Relaxed crystal structures

NaLa6FeI12 (R-3), relaxed in r2SCAN+rVV10:
{"group": "R-3", "cell": {"a": 16.059, "c": 10.981}, "sites": [["Na", "3a", 0, 0, 0], ["La", "18f", 0.0453, 0.1614, 0.3493], ["Fe", "3b", 0, 0, 0.5], ["I", "18f", 0.0187, 0.5878, 0.1653], ["I", "18f", 0.0515, 0.1833, 0.8363]]}

LaFeO3 (R-3c), relaxed in r2SCAN+rVV10:
{"group": "R-3c", "cell": {"a": 5.568, "c": 13.374}, "sites": [["La", "6a", 0, 0, 0.25], ["Fe", "6b", 0, 0, 0], ["O", "18e", 0.4322, 0, 0.25]]}

LaBiFe2O6 (R-3), relaxed in r2SCAN+rVV10:
{"group": "R-3", "cell": {"a": 5.563, "c": 26.659}, "sites": [["La", "6c", 0, 0, 0.3757], ["Bi", "6c", 0, 0, 0.1194], ["Fe", "3a", 0, 0, 0], ["Fe", "3b", 0, 0, 0.5], ["Fe", "6c", 0, 0, 0.2473], ["O", "18f", 0.901, 0.668, 0.0423], ["O", "18f", 0.9197, 0.6747, 0.5431]]}

NaLaTc2O6 (R-3), relaxed in r2SCAN+rVV10:
{"group": "R-3", "cell": {"a": 5.546, "c": 26.832}, "sites": [["La", "6c", 0, 0, 0.3783], ["Na", "6c", 0, 0, 0.1314], ["Tc", "3a", 0, 0, 0], ["Tc", "3b", 0, 0, 0.5], ["Tc", "6c", 0, 0, 0.2472], ["O", "18f", 0.8922, 0.6556, 0.0391], ["O", "18f", 0.9116, 0.6766, 0.544]]}

Li3LaCrN3 (R-3), relaxed in r2SCAN+rVV10:
{"group": "R-3", "cell": {"a": 5.684, "c": 19.045}, "sites": [["La", "6c", 0, 0, 0.3377], ["Cr", "6c", 0, 0, 0.0583], ["N", "18f", 0.2986, -0.0052, 0.09], ["Li", "18f", 0.3823, 0.3609, 0.1316]]}

KLaTc2O6 (R-3), relaxed in r2SCAN+rVV10:
{"group": "R-3", "cell": {"a": 5.611, "c": 27.086}, "sites": [["La", "6c", 0, 0, 0.3779], ["K", "6c", 0, 0, 0.1276], ["Tc", "3a", 0, 0, 0], ["Tc", "3b", 0, 0, 0.5], ["Tc", "6c", 0, 0, 0.2485], ["O", "18f", 0.8839, 0.6555, 0.0383], ["O", "18f", 0.8681, 0.6782, 0.5452]]}

LaAcFe2O6 (R-3), relaxed in r2SCAN+rVV10:
{"group": "R-3", "cell": {"a": 5.6, "c": 27.041}, "sites": [["La", "6c", 0, 0, 0.3746], ["Ac", "6c", 0, 0, 0.1247], ["Fe", "3a", 0, 0, 0], ["Fe", "3b", 0, 0, 0.5], ["Fe", "6c", 0, 0, 0.2509], ["O", "18f", 0.8984, 0.6656, 0.0409], ["O", "18f", 0.8797, 0.6675, 0.5424]]}

LaAcFe2O6 (R-3), relaxed in r2SCAN+U:
{"group": "R-3", "cell": {"a": 5.629, "c": 27.19}, "sites": [["La", "6c", 0, 0, 0.3746], ["Ac", "6c", 0, 0, 0.1247], ["Fe", "3a", 0, 0, 0], ["Fe", "3b", 0, 0, 0.5], ["Fe", "6c", 0, 0, 0.2509], ["O", "18f", 0.9008, 0.6658, 0.0409], ["O", "18f", 0.8824, 0.6674, 0.5423]]}

Li3LaFeN3 (R-3), relaxed in r2SCAN+rVV10:
{"group": "R-3", "cell": {"a": 5.887, "c": 18.545}, "sites": [["La", "6c", 0, 0, 0.3418], ["Fe", "6c", 0, 0, 0.0684], ["N", "18f", 0.3087, -0.002, 0.0874], ["Li", "18f", 0.3928, 0.3619, 0.1329]]}
